Relaxed structures from a DFT study of C on As's site at the perfect screw dislocation in GaAs (F-43m)

They can include metastable forms and reference structures, such as a clean host or a free molecule. Learned potentials proposed many of the starting structures, and made any amorphous part.

The defect in the dipole's cell (As287CGa288), relaxed in r2SCAN:
576
Lattice="21.2493 -19.6576 2.0034 20.655 19.6576 -2.0062 0 0 16.0337" pbc="T T T"
Ga 30.112 10.226 -0.974
As 27.779 9.462 -0.758
Ga 13.836 6.899 -0.677
As 13.84 9.354 -0.749
As 25.471 6.18 -0.565
Ga 16.147 10.209 -0.607
Ga 23.124 10.261 -0.571
As 16.137 12.671 -0.583
Ga 25.429 13.558 -0.596
As 18.509 6.13 -0.505
Ga 20.822 6.968 -0.488
As 20.809 9.424 -0.532
As 23.113 12.719 -0.51
Ga 18.454 13.484 -0.479
Ga 18.54 3.676 -0.358
As 18.436 15.935 -0.327
Ga 20.73 16.788 -0.301
As 20.621 19.237 -0.057
Ga 40.659 0.396 -0.01
Ga 5.776 0.482 0.111
Ga 30.059 0.554 0.291
As 25.707 -3.653 0.388
Ga 14.121 -2.954 0.384
As 5.68 2.923 0.385
Ga 35.946 3.584 0.412
Ga 28.026 -2.81 0.475
As 33.699 2.605 0.565
Ga 7.996 3.698 0.621
As 11.851 -3.882 0.694
As 8.004 6.164 0.734
As 30.405 -6.942 0.84
Ga 11.811 -6.299 0.774
Ga 31.299 6.947 0.904
As 10.333 9.404 0.984
As 31.295 9.407 0.982
As 9.46 -6.974 1.117
Ga 10.325 6.944 1.064
Ga 32.712 -6.13 1.201
As 28.949 6.248 1.214
Ga 12.663 10.18 1.211
As 32.709 -3.651 1.285
As 12.724 2.789 1.331
Ga 28.969 3.823 1.291
Ga 26.619 10.278 1.289
As 15.014 6.098 1.373
Ga 24.307 6.997 1.447
As 17.316 9.395 1.417
As 24.297 9.454 1.418
As 26.615 12.741 1.361
Ga 14.979 13.456 1.429
Ga 7.037 -2.768 1.526
Ga 15.028 3.639 1.522
As 21.993 6.158 1.524
Ga 17.327 6.936 1.472
Ga 19.633 10.222 1.472
As 19.619 12.677 1.52
Ga 21.929 13.518 1.517
As 4.735 -3.639 1.581
Ga 35.053 -2.917 1.586
As 26.675 2.905 1.578
As 10.708 -0.566 1.663
As 19.713 2.857 1.683
Ga 22.018 3.701 1.667
As 21.895 15.972 1.676
As 34.896 -0.477 1.814
Ga 12.942 0.372 1.919
Ga 26.634 0.436 1.894
As 17.506 -0.449 2.026
As 24.359 -0.394 1.982
Ga 2.251 0.436 1.992
Ga 19.8 0.407 1.973
Ga 37.216 0.352 1.983
As 6.949 -0.332 2.094
As 19.986 -16.814 2.29
Ga 22.289 -15.96 2.304
As 22.201 -3.689 2.29
Ga 17.571 -2.902 2.278
Ga 24.505 -2.836 2.327
As 22.274 -13.505 2.446
As 19.923 -6.989 2.445
Ga 22.233 -6.144 2.448
As 15.27 -3.749 2.406
As 37.158 2.802 2.373
Ga 4.522 3.729 2.405
Ga 17.614 -12.757 2.491
Ga 24.585 -12.664 2.518
As 17.618 -10.293 2.546
As 24.589 -10.205 2.549
Ga 19.929 -9.449 2.494
Ga 15.28 -6.206 2.542
As 15.305 -13.601 2.595
As 26.91 -6.904 2.607
As 29.273 -3.628 2.612
Ga 10.609 -2.914 2.614
Ga 26.902 -9.36 2.681
As 9.17 3.014 2.723
Ga 32.516 3.594 2.682
Ga 12.968 -9.479 2.762
As 12.97 -7.028 2.775
Ga 29.242 -6.096 2.786
As 32.484 6.073 2.826
Ga 30.051 0.601 2.894
Ga 30.116 10.243 3.038
Ga 9.066 0.609 3.069
As 11.519 6.111 3.137
As 33.917 -7.028 3.199
Ga 8.289 -6.102 3.187
As 30.153 3.004 3.245
Ga 11.519 3.644 3.231
Ga 13.837 6.923 3.337
Ga 27.79 7.005 3.272
As 13.829 9.383 3.268
As 27.786 9.462 3.267
As 8.311 -3.63 3.361
Ga 31.577 -2.916 3.352
As 25.472 6.186 3.445
Ga 16.149 10.196 3.412
Ga 23.12 10.254 3.438
As 16.141 12.65 3.449
Ga 25.423 13.549 3.405
As 18.499 6.125 3.503
Ga 20.815 6.96 3.518
As 20.805 9.417 3.475
As 23.108 12.712 3.496
Ga 18.452 13.486 3.535
As 36.221 -3.753 3.578
Ga 3.538 -2.832 3.645
As 16.217 2.816 3.587
Ga 25.499 3.73 3.565
Ga 38.519 -2.905 3.695
As 23.192 2.89 3.689
Ga 18.528 3.666 3.651
As 18.424 15.94 3.686
Ga 20.722 16.791 3.716
As 38.449 -0.454 3.941
As 27.928 -0.334 3.88
As 3.368 -0.392 3.982
As 20.969 -0.419 3.999
Ga 16.265 0.376 3.97
Ga 23.251 0.439 3.969
Ga 33.907 0.361 4.006
Ga 40.737 0.398 3.995
As 20.629 19.24 3.992
As 13.936 -0.479 4.071
Ga 5.638 0.439 4.071
As 23.467 -16.773 4.285
Ga 18.806 -16.009 4.326
As 18.74 -3.724 4.296
Ga 21.041 -2.871 4.266
As 31.677 -0.575 4.307
Ga 18.762 -6.181 4.444
As 25.698 -3.636 4.393
Ga 14.077 -2.925 4.392
As 5.701 2.908 4.394
Ga 35.988 3.619 4.443
As 18.795 -13.548 4.476
As 25.754 -13.474 4.529
Ga 21.105 -12.702 4.459
As 21.103 -10.242 4.501
Ga 23.416 -9.4 4.537
As 16.454 -7.023 4.531
As 23.411 -6.94 4.477
Ga 28.004 -2.769 4.451
Ga 14.145 -12.773 4.638
Ga 16.456 -9.482 4.566
Ga 25.727 -6.097 4.567
As 33.685 2.772 4.624
Ga 28.068 -12.652 4.7
As 14.146 -10.317 4.715
As 28.073 -10.2 4.707
As 11.743 -3.662 4.68
Ga 7.989 3.835 4.68
Ga 11.76 -6.149 4.775
As 7.982 6.257 4.758
Ga 30.399 -9.419 4.937
As 30.411 -6.966 4.854
Ga 31.294 6.92 4.897
As 10.336 9.417 4.994
As 31.293 9.386 4.981
As 9.452 -6.949 5.135
Ga 10.329 6.96 5.071
Ga 32.765 -6.295 5.201
As 28.969 6.154 5.234
As 32.808 -3.883 5.28
Ga 28.976 3.686 5.343
Ga 12.663 10.19 5.255
Ga 26.607 10.287 5.295
As 12.717 2.738 5.371
As 15.009 6.079 5.38
As 17.316 9.389 5.436
As 24.293 9.449 5.427
As 26.599 12.74 5.372
Ga 7.055 -2.81 5.502
Ga 15.025 3.614 5.539
As 21.988 6.159 5.531
Ga 17.323 6.927 5.487
Ga 24.302 6.991 5.458
Ga 19.634 10.22 5.48
As 19.624 12.676 5.529
Ga 14.98 13.454 5.456
Ga 21.936 13.521 5.526
As 4.74 -3.654 5.583
Ga 35.077 -2.953 5.598
As 26.654 2.92 5.587
Ga 9.027 0.557 5.677
As 19.712 2.856 5.687
Ga 22.018 3.704 5.671
As 21.904 15.978 5.683
As 35.133 -0.503 5.921
Ga 19.786 0.405 5.949
Ga 26.758 0.48 5.864
As 17.502 -0.457 5.973
As 6.816 -0.388 6.026
As 24.449 -0.378 5.989
Ga 2.266 0.438 6.048
Ga 37.376 0.37 6.012
Ga 12.846 0.332 6.135
As 20 -16.811 6.294
Ga 22.299 -15.962 6.309
As 22.214 -3.678 6.306
Ga 17.561 -2.907 6.272
Ga 24.52 -2.822 6.345
As 15.262 -3.76 6.386
As 37.194 2.806 6.386
Ga 4.522 3.731 6.389
As 22.282 -13.505 6.453
Ga 17.626 -12.739 6.504
Ga 24.592 -12.663 6.528
Ga 19.935 -9.439 6.507
As 19.929 -6.98 6.459
Ga 15.277 -6.216 6.537
Ga 22.241 -6.136 6.461
As 15.316 -13.577 6.611
As 17.623 -10.279 6.56
As 24.587 -10.207 6.557
As 26.901 -6.925 6.609
As 29.231 -3.651 6.591
Ga 12.963 -9.489 6.734
Ga 26.905 -9.383 6.684
As 12.96 -7.031 6.722
As 9.163 2.872 6.656
Ga 29.223 -6.107 6.785
Ga 10.607 -3.014 6.827
Ga 32.445 3.625 6.774
As 32.466 6.092 6.849
As 31.666 -0.595 6.908
Ga 30.114 10.219 7.045
As 10.689 -0.588 7.084
As 11.504 6.107 7.14
Ga 8.269 -6.111 7.209
Ga 31.573 -3.017 7.172
Ga 11.473 3.644 7.206
Ga 27.783 7.013 7.247
As 33.912 -7.018 7.273
As 30.134 2.86 7.333
Ga 13.836 6.898 7.343
As 13.84 9.352 7.275
As 27.779 9.461 7.258
As 8.269 -3.652 7.402
Ga 16.148 10.204 7.429
Ga 23.124 10.261 7.446
Ga 25.428 13.558 7.421
As 18.51 6.129 7.513
As 25.473 6.179 7.452
Ga 20.822 6.967 7.529
As 20.809 9.423 7.486
As 16.137 12.664 7.478
As 23.112 12.719 7.507
Ga 18.454 13.481 7.543
As 36.212 -3.755 7.615
Ga 3.552 -2.824 7.649
As 16.241 2.82 7.603
Ga 25.495 3.723 7.602
Ga 38.51 -2.909 7.719
As 23.185 2.889 7.696
Ga 18.541 3.675 7.659
As 18.43 15.931 7.695
Ga 20.723 16.787 7.723
Ga 33.821 0.309 7.892
Ga 23.242 0.438 7.948
As 38.443 -0.462 8.017
As 3.465 -0.381 8.012
As 20.942 -0.415 7.995
As 27.802 -0.389 7.968
Ga 16.427 0.383 7.973
Ga 40.719 0.398 8.041
As 20.619 19.234 8.009
As 14.185 -0.502 8.058
Ga 5.771 0.483 8.133
As 23.466 -16.767 8.3
Ga 18.833 -15.995 8.336
As 18.725 -3.717 8.301
Ga 21.028 -2.866 8.27
Ga 30.017 0.546 8.324
As 25.707 -3.652 8.406
Ga 14.12 -2.955 8.401
As 5.679 2.925 8.404
As 18.807 -13.54 8.484
As 25.76 -13.47 8.541
Ga 21.114 -12.698 8.466
As 21.108 -10.241 8.51
Ga 23.42 -9.4 8.547
As 16.44 -7.015 8.542
As 23.413 -6.944 8.488
Ga 18.752 -6.176 8.452
Ga 28.026 -2.81 8.496
Ga 35.986 3.596 8.452
Ga 16.446 -9.475 8.577
Ga 25.729 -6.107 8.576
As 33.681 2.72 8.617
Ga 7.995 3.7 8.639
Ga 14.136 -12.758 8.653
Ga 28.067 -12.627 8.744
As 14.127 -10.291 8.723
As 28.076 -10.177 8.733
As 11.851 -3.883 8.71
Ga 11.811 -6.3 8.791
As 8.005 6.168 8.752
Ga 30.409 -9.402 8.949
As 30.407 -6.939 8.857
Ga 31.303 6.929 8.931
As 10.336 9.412 9.002
As 31.298 9.394 9.002
As 9.461 -6.979 9.135
Ga 10.325 6.95 9.082
Ga 32.716 -6.129 9.22
As 28.949 6.247 9.233
Ga 12.665 10.192 9.23
As 32.711 -3.651 9.318
As 12.724 2.788 9.349
Ga 28.968 3.824 9.309
Ga 26.62 10.276 9.307
As 15.015 6.096 9.392
As 17.32 9.389 9.444
As 24.298 9.453 9.434
As 26.616 12.739 9.377
Ga 7.036 -2.768 9.544
Ga 15.028 3.638 9.54
As 21.994 6.157 9.541
Ga 17.329 6.932 9.493
Ga 24.308 6.996 9.464
Ga 19.634 10.223 9.491
As 19.62 12.677 9.542
Ga 14.963 13.516 9.475
Ga 21.93 13.516 9.535
As 4.735 -3.639 9.6
Ga 35.054 -2.913 9.625
As 26.676 2.904 9.598
As 10.708 -0.566 9.678
As 19.714 2.855 9.7
Ga 22.02 3.7 9.685
As 21.892 15.969 9.696
Ga 12.942 0.372 9.936
Ga 26.635 0.435 9.927
As 34.886 -0.488 9.992
As 17.506 -0.45 10.043
As 24.359 -0.393 10.006
Ga 37.206 0.349 10.029
Ga 2.248 0.436 10.031
Ga 19.801 0.406 9.991
As 6.949 -0.332 10.113
As 20 -16.809 10.312
Ga 22.3 -15.954 10.325
As 22.201 -3.687 10.307
Ga 17.571 -2.903 10.295
Ga 24.506 -2.836 10.346
As 15.269 -3.751 10.423
As 37.16 2.8 10.414
Ga 4.523 3.733 10.426
As 22.281 -13.498 10.464
Ga 17.623 -12.749 10.511
Ga 24.591 -12.659 10.537
Ga 19.931 -9.446 10.513
As 19.923 -6.987 10.463
Ga 22.233 -6.143 10.466
As 15.311 -13.593 10.611
As 17.619 -10.288 10.564
As 24.594 -10.2 10.567
As 26.917 -6.898 10.624
Ga 15.279 -6.208 10.56
As 29.284 -3.618 10.629
Ga 10.609 -2.914 10.63
Ga 26.907 -9.353 10.699
As 9.17 3.016 10.74
Ga 12.969 -9.484 10.778
As 12.969 -7.031 10.791
Ga 29.249 -6.083 10.805
Ga 32.508 3.577 10.78
Ga 30.084 0.598 10.928
As 32.491 6.06 10.862
Ga 9.068 0.61 11.084
Ga 30.118 10.239 11.056
As 33.921 -7.014 11.22
Ga 8.29 -6.105 11.203
Ga 11.519 3.646 11.248
As 11.52 6.114 11.153
As 30.142 3.004 11.269
Ga 27.791 7.004 11.293
As 13.829 9.388 11.284
As 27.787 9.461 11.284
As 8.312 -3.632 11.377
Ga 31.59 -2.903 11.398
Ga 13.838 6.927 11.353
Ga 16.146 10.208 11.429
Ga 25.425 13.548 11.421
As 18.502 6.119 11.52
As 25.473 6.186 11.464
Ga 20.816 6.96 11.535
As 20.807 9.416 11.492
Ga 23.122 10.254 11.455
As 16.138 12.665 11.466
As 23.111 12.71 11.512
As 16.218 2.814 11.603
Ga 25.501 3.73 11.586
Ga 18.45 13.499 11.552
As 36.175 -3.681 11.666
Ga 38.489 -2.898 11.704
Ga 3.536 -2.833 11.663
As 23.194 2.89 11.708
Ga 18.529 3.662 11.668
As 18.408 15.95 11.701
Ga 20.708 16.788 11.732
As 27.951 -0.335 11.902
As 38.364 -0.465 12.018
As 3.374 -0.394 12.008
As 20.969 -0.419 12.019
Ga 16.264 0.374 11.987
Ga 23.251 0.439 11.991
Ga 40.665 0.389 12.045
As 20.615 19.237 12.008
As 13.935 -0.48 12.088
Ga 5.642 0.44 12.092
As 23.468 -16.771 12.309
Ga 18.808 -16.009 12.347
As 18.74 -3.725 12.313
Ga 21.041 -2.871 12.284
As 31.749 -0.561 12.329
Ga 34.088 0.24 12.35
As 25.7 -3.635 12.41
Ga 14.077 -2.926 12.408
As 5.702 2.91 12.413
As 18.797 -13.548 12.495
As 25.759 -13.469 12.548
Ga 21.106 -12.702 12.477
As 21.104 -10.242 12.519
As 16.453 -7.024 12.549
As 23.413 -6.939 12.494
Ga 18.761 -6.181 12.462
Ga 28.009 -2.772 12.469
Ga 35.976 3.624 12.495
Ga 16.456 -9.482 12.586
Ga 23.417 -9.399 12.554
Ga 25.729 -6.095 12.583
Ga 14.147 -12.775 12.662
Ga 28.073 -12.642 12.718
As 14.146 -10.319 12.732
As 28.084 -10.187 12.725
As 11.743 -3.663 12.696
As 33.701 2.721 12.692
Ga 7.99 3.838 12.697
Ga 11.76 -6.15 12.791
As 7.984 6.261 12.775
As 30.436 -6.933 12.87
Ga 31.298 6.919 12.925
Ga 30.412 -9.393 12.953
As 10.339 9.425 13.01
As 31.293 9.386 13.001
Ga 10.33 6.966 13.086
As 9.452 -6.952 13.151
Ga 32.794 -6.227 13.218
As 32.895 -3.805 13.297
As 28.971 6.153 13.254
Ga 12.664 10.203 13.268
Ga 26.607 10.287 13.312
As 12.718 2.738 13.386
Ga 28.977 3.685 13.374
As 15.01 6.079 13.395
As 17.319 9.386 13.444
As 24.293 9.449 13.444
As 26.6 12.74 13.388
Ga 14.96 13.514 13.441
Ga 7.056 -2.811 13.517
As 21.988 6.159 13.548
Ga 17.324 6.926 13.5
Ga 24.301 6.991 13.475
Ga 19.635 10.223 13.495
As 19.625 12.679 13.542
Ga 21.937 13.521 13.54
As 4.742 -3.655 13.598
As 26.656 2.918 13.607
Ga 15.026 3.614 13.555
Ga 35.093 -2.542 13.668
Ga 9.033 0.558 13.691
As 19.712 2.855 13.704
Ga 22.018 3.704 13.688
As 21.905 15.977 13.693
C 35.111 -0.506 13.914
Ga 26.772 0.476 13.885
As 17.501 -0.457 13.99
As 6.824 -0.389 14.042
As 24.457 -0.377 14.007
Ga 36.979 0.214 14.023
Ga 19.784 0.404 13.967
Ga 2.255 0.436 14.064
Ga 12.847 0.332 14.151
As 19.983 -16.819 14.319
Ga 22.286 -15.969 14.33
As 22.215 -3.678 14.323
Ga 17.561 -2.907 14.289
As 15.262 -3.76 14.403
Ga 24.521 -2.822 14.361
As 37.136 2.714 14.413
Ga 4.519 3.728 14.406
As 22.276 -13.511 14.471
Ga 17.625 -12.743 14.526
Ga 24.587 -12.666 14.546
Ga 19.935 -9.441 14.525
As 19.929 -6.981 14.476
Ga 22.241 -6.137 14.478
As 15.316 -13.574 14.634
As 17.624 -10.282 14.579
As 24.586 -10.21 14.573
As 26.902 -6.927 14.625
Ga 15.276 -6.216 14.554
As 29.228 -3.655 14.606
Ga 26.904 -9.384 14.7
As 12.96 -7.03 14.739
As 9.165 2.873 14.671
Ga 12.963 -9.488 14.752
Ga 29.222 -6.108 14.799
Ga 10.607 -3.014 14.843
Ga 32.485 3.62 14.811
As 31.698 -0.601 14.882
As 32.47 6.091 14.874
As 10.691 -0.587 15.101
Ga 8.269 -6.11 15.224
Ga 31.573 -3.02 15.156
Ga 11.475 3.646 15.221
As 11.505 6.109 15.155
As 33.911 -7.002 15.284
Ga 27.782 7.013 15.265
As 8.269 -3.651 15.417
As 30.154 2.872 15.355
Ga 34.031 0.115 15.546
As 36.192 -3.681 15.585
As 16.241 2.821 15.619
Ga 25.494 3.723 15.618
Ga 38.5 -2.891 15.745
Ga 3.552 -2.826 15.662
As 23.183 2.89 15.712
As 3.471 -0.382 16.017
As 20.941 -0.414 16.01
As 27.832 -0.386 15.983
As 38.363 -0.449 15.965
Ga 16.427 0.383 15.99
Ga 23.241 0.438 15.961
As 14.185 -0.502 16.075
As 23.462 -16.77 16.317
As 18.725 -3.717 16.318
Ga 21.028 -2.866 16.287
Ga 18.773 -16.049 16.354
As 18.784 -13.578 16.502
Ga 21.093 -12.719 16.482
As 21.099 -10.256 16.526
As 23.411 -6.95 16.504
Ga 18.752 -6.175 16.469
As 25.758 -13.472 16.558
Ga 16.447 -9.474 16.595
Ga 23.413 -9.409 16.563
As 16.441 -7.014 16.559
Ga 25.727 -6.11 16.591
Ga 14.134 -12.752 16.677
As 14.127 -10.286 16.741
As 28.074 -10.18 16.749
Ga 28.065 -12.629 16.761
Ga 30.408 -9.404 16.966
